Relaxed surfaces of CrSe (P63/mmc)

Miller indices refer to the conventional cell with roughly a = 3.8 Å, c = 6.0 Å. A slab's termination, or an adsorbate's site, needn't be the most stable one. Unless it was free, the lattice is the bulk crystal's, which may come from another functional.

A (10-10) slab (8 Cr and 8 Se atoms, net moment 32 μB), relaxed in r2SCAN+rVV10:
16
Lattice="3.7612 0 0 0 6.2034 0 0 0 26.2234" pbc="T T F"
Se 0 4.653 7.143
Cr 1.881 3.171 8.206
Cr 1.881 6.135 8.206
Se 0 1.551 9.157
Se 1.881 4.653 10.473
Cr 0 0.008 11.461
Cr 0 3.093 11.461
Se 1.881 1.551 12.532
Se 0 4.653 13.691
Cr 1.881 3.11 14.762
Cr 1.881 6.195 14.762
Se 0 1.551 15.75
Se 1.881 4.653 17.066
Cr 0 0.069 18.017
Cr 0 3.033 18.017
Se 1.881 1.551 19.08

A (20-23) slab (32 Cr and 32 Se atoms, net moment 128 μB), relaxed in r2SCAN+rVV10:
64
Lattice="7.5224 0 0 1.8806 15.793 0 0 0 24.5156" pbc="T T F"
Se 1.883 12.898 7.744
Cr 1.88 15.38 7.722
Se 5.643 9.327 7.822
Se 1.881 9.375 7.792
Se 5.643 12.929 7.806
Cr 3.806 11.061 7.924
Cr 7.48 11.062 7.924
Cr 1.873 6.925 8.586
Cr 5.65 6.902 8.622
Se 1.907 0.71 8.899
Se 5.613 0.71 8.895
Cr 3.759 2.513 8.994
Cr 7.522 2.472 9.086
Se 1.874 4.378 9.074
Se 5.647 4.365 9.078
Cr 3.833 13.693 9.553
Cr 7.45 13.693 9.553
Se 3.757 7.468 10.385
Se 7.527 7.473 10.393
Cr 1.883 9.341 10.385
Cr 5.64 9.324 10.427
Se 3.764 11.19 10.559
Se 7.52 11.189 10.559
Cr 3.748 4.87 10.935
Cr 7.536 4.887 10.944
Se 1.882 14.302 11.343
Se 5.64 14.333 11.387
Cr 1.862 0.456 11.495
Cr 5.66 0.456 11.488
Se 3.757 2.348 11.763
Se 7.526 2.366 11.797
Cr 1.88 11.752 12.254
Cr 5.642 11.772 12.262
Se 5.638 5.365 12.719
Se 1.885 5.383 12.752
Cr 3.78 7.275 13.021
Cr 7.504 7.276 13.027
Se 1.882 9.191 13.128
Se 5.641 9.222 13.173
Cr 5.628 2.845 13.572
Cr 1.894 2.861 13.58
Se 3.758 12.334 13.957
Se 7.525 12.335 13.957
Se 1.884 0.263 14.131
Se 5.637 0.258 14.122
Cr 1.882 14.2 14.088
Cr 5.639 14.183 14.131
Cr 3.689 9.831 14.962
Cr 7.594 9.831 14.963
Se 3.768 3.353 15.442
Se 7.517 3.366 15.437
Cr 5.642 5.259 15.43
Cr 1.883 5.219 15.521
Se 3.735 7.022 15.617
Se 7.551 7.022 15.621
Cr 3.769 0.806 15.93
Cr 7.514 0.829 15.893
Cr 3.717 12.463 16.592
Cr 7.565 12.463 16.592
Se 1.88 10.596 16.709
Se 5.641 14.149 16.723
Se 1.879 14.197 16.694
Cr 5.643 8.144 16.794
Se 5.64 10.626 16.772

A (21-30) slab (18 Cr and 18 Se atoms, net moment 72 μB), relaxed in r2SCAN+rVV10:
36
Lattice="6.2034 0 0 0 9.9512 0 0 0 24.9499" pbc="T T F"
Se 4.653 9.208 7.237
Se 1.551 5.255 7.86
Cr 3.107 7.274 7.93
Cr 6.198 7.274 7.93
Se 4.653 2.824 8.229
Cr 3.176 0.788 8.81
Cr 6.129 0.788 8.81
Se 1.551 8.754 9.317
Se 4.653 6.376 9.748
Cr 0.004 4.249 9.778
Cr 3.097 4.249 9.778
Se 1.551 2.173 10.283
Se 4.653 9.934 10.979
Cr 0.011 7.852 11.38
Cr 3.091 7.852 11.38
Se 1.551 5.687 11.561
Se 4.653 3.52 11.922
Cr 0 1.422 12.475
Cr 3.102 1.422 12.475
Se 1.551 9.274 13.028
Se 4.653 7.108 13.389
Cr 3.112 4.942 13.57
Cr 6.193 4.942 13.57
Se 1.551 2.861 13.971
Se 4.653 0.67 14.667
Se 1.551 6.418 15.202
Cr 3.106 8.545 15.172
Cr 6.199 8.545 15.172
Se 4.653 4.04 15.633
Cr 0.074 2.055 16.14
Cr 3.027 2.055 16.14
Se 1.551 0.02 16.721
Cr 0.005 5.52 17.02
Cr 3.097 5.52 17.02
Se 4.653 7.539 17.09
Se 1.551 3.586 17.713

A (10-12) slab (10 Cr and 10 Se atoms, net moment 40 μB), relaxed in r2SCAN+rVV10:
20
Lattice="3.7612 0 0 0 8.9957 0 0 0 24.0137" pbc="T T F"
Se 1.881 0.29 7.225
Cr 0 2.006 7.551
Cr 1.881 6.64 7.622
Se 1.881 3.978 7.787
Se 0 6.952 9.433
Cr 0 4.278 9.677
Cr 1.881 8.828 9.746
Se 0 1.657 10.214
Se 1.881 4.558 11.592
Cr 1.881 1.919 12.007
Cr 0 6.417 12.007
Se 1.881 8.276 12.422
Se 0 2.181 13.8
Cr 1.881 4.005 14.267
Cr 0 8.556 14.336
Se 0 5.881 14.58
Se 1.881 8.856 16.227
Cr 1.881 6.194 16.392
Cr 0 1.832 16.462
Se 1.881 3.548 16.788

A (10-11) slab (16 Cr and 16 Se atoms, net moment 64 μB), relaxed in r2SCAN+rVV10:
32
Lattice="7.2546 0 0 -1.95 7.2653 0 0 0 25.8156" pbc="T T F"
Cr 5.111 7.207 7.677
Se 2.787 6.598 8.242
Se 3.842 2.965 8.301
Cr 1.639 4.282 8.614
Cr 2.567 0.744 8.728
Se -0.549 5.659 8.827
Se 0.367 2.083 8.85
Cr 4.307 4.981 9.932
Cr 5.253 1.476 9.956
Se 3.033 0.816 11.324
Se 2.04 4.438 11.281
Cr -0.286 5.784 11.441
Cr 0.695 2.114 11.48
Se 5.663 3.47 11.698
Se 4.649 7.087 11.651
Cr 3.354 2.88 12.911
Cr 2.38 6.448 12.904
Se 0.071 5.858 14.118
Se 1.085 2.241 14.165
Cr 5.039 7.214 14.335
Cr 6.02 3.544 14.375
Se 4.651 1.246 14.492
Se 3.694 4.889 14.534
Cr 2.431 0.586 15.86
Cr 1.427 4.347 15.884
Se -0.971 3.669 16.989
Se -1.887 7.245 16.965
Cr 5.117 1.318 17.088
Cr 4.096 5.046 17.202
Se 1.892 6.363 17.515
Se 2.947 2.729 17.574
Cr 0.623 2.121 18.139

A (11-20) slab (12 Cr and 12 Se atoms, net moment 48 μB), relaxed in r2SCAN+rVV10:
24
Lattice="6.2034 0 0 0 6.5146 0 0 0 23.683" pbc="T T F"
Se 4.653 2 7.089
Se 1.551 4.514 7.089
Cr 0 0 7.464
Cr 3.102 0 7.464
Cr 0 3.257 8.846
Cr 3.102 3.257 8.846
Se 1.551 1.166 9.131
Se 4.653 5.348 9.131
Se 4.653 2.165 10.836
Se 1.551 4.349 10.836
Cr 0 0 10.993
Cr 3.102 0 10.993
Cr 0 3.257 12.69
Cr 3.102 3.257 12.69
Se 1.551 1.092 12.847
Se 4.653 5.423 12.847
Se 4.653 2.091 14.552
Se 1.551 4.424 14.552
Cr 0 0 14.837
Cr 3.102 0 14.837
Cr 0 3.257 16.219
Cr 3.102 3.257 16.219
Se 1.551 1.257 16.594
Se 4.653 5.258 16.594

A (20-21) slab (28 Cr and 28 Se atoms, net moment 112 μB), relaxed in r2SCAN+rVV10:
56
Lattice="7.5224 0 0 1.8806 12.8273 0 0 0 25.3068" pbc="T T F"
Se 1.873 4.698 7.305
Se 5.651 4.702 7.314
Cr 9.391 12.807 7.682
Cr 3.761 3.003 7.996
Cr 7.522 3.013 8.109
Se 1.912 1.31 8.565
Se 5.609 1.323 8.599
Cr 3.754 5.875 8.685
Cr 7.532 5.905 8.673
Se 1.881 10.592 8.78
Se 5.644 10.667 8.796
Cr 3.823 8.983 9.493
Cr 7.462 8.99 9.514
Se 1.884 7.212 10.014
Se 5.64 7.169 10.02
Cr 3.825 11.955 10.186
Cr 7.457 11.959 10.197
Se 3.759 3.919 10.538
Se 7.523 3.955 10.569
Cr 1.863 2.153 11.072
Cr 5.657 2.157 11.108
Se 3.758 0.39 11.707
Se 7.524 0.358 11.679
Cr 1.899 5.186 11.875
Cr 5.622 5.181 11.891
Se 3.764 9.934 12.032
Se 7.52 9.942 12.04
Cr 1.878 8.175 12.652
Cr 5.645 8.171 12.655
Se 3.759 6.412 13.275
Se 7.524 6.404 13.267
Cr 1.9 11.165 13.416
Cr 5.623 11.16 13.432
Se 1.884 3.129 13.6
Se 5.64 3.161 13.627
Cr 3.779 1.366 14.235
Cr 7.507 1.361 14.199
Se 7.522 12.391 14.738
Se 3.763 12.427 14.769
Cr 3.698 4.391 15.12
Cr 7.588 4.387 15.109
Se 5.638 9.134 15.293
Se 1.882 9.177 15.287
Cr 3.699 7.363 15.813
Cr 7.583 7.356 15.793
Se 1.879 5.679 16.511
Se 5.642 5.754 16.527
Cr 7.513 10.441 16.634
Cr 3.768 10.471 16.622
Se 3.73 2.209 16.742
Se 7.555 2.196 16.708
Cr 5.642 0.506 17.197
Cr 1.881 0.516 17.311
Cr 5.654 3.539 17.625
Se 1.871 11.644 17.993
Se 5.65 11.648 18.002

A (11-24) slab (18 Cr and 18 Se atoms, net moment 72 μB), relaxed in r2SCAN+rVV10:
36
Lattice="6.5146 0 0 0 9.7503 0 0 0 23.8519" pbc="T T F"
Se 5.559 2.512 7.17
Se 0.955 7.387 7.17
Cr 0.022 0.034 7.314
Cr 6.493 4.909 7.314
Se 2.216 1.006 8.334
Cr 3.401 3.346 8.313
Se 4.299 5.882 8.334
Cr 3.113 8.221 8.313
Cr 0.028 2.021 9.504
Se 1.208 4.401 9.511
Cr 6.486 6.896 9.504
Se 5.306 9.276 9.511
Cr 3.219 0.549 10.701
Cr 3.296 5.424 10.701
Se 4.372 2.971 10.799
Se 2.143 7.846 10.799
Se 1.061 1.509 11.926
Cr 0 3.947 11.926
Se 5.454 6.384 11.926
Cr 0 8.822 11.926
Se 4.372 0.048 13.053
Se 2.143 4.923 13.053
Cr 3.219 2.47 13.151
Cr 3.296 7.345 13.151
Cr 0.028 0.997 14.347
Se 5.306 3.493 14.341
Cr 6.486 5.872 14.347
Se 1.208 8.368 14.341
Se 2.216 2.012 15.518
Cr 3.113 4.548 15.539
Se 4.299 6.887 15.518
Cr 3.401 9.423 15.539
Cr 0.022 2.984 16.538
Cr 6.493 7.86 16.538
Se 5.559 0.506 16.682
Se 0.955 5.382 16.682
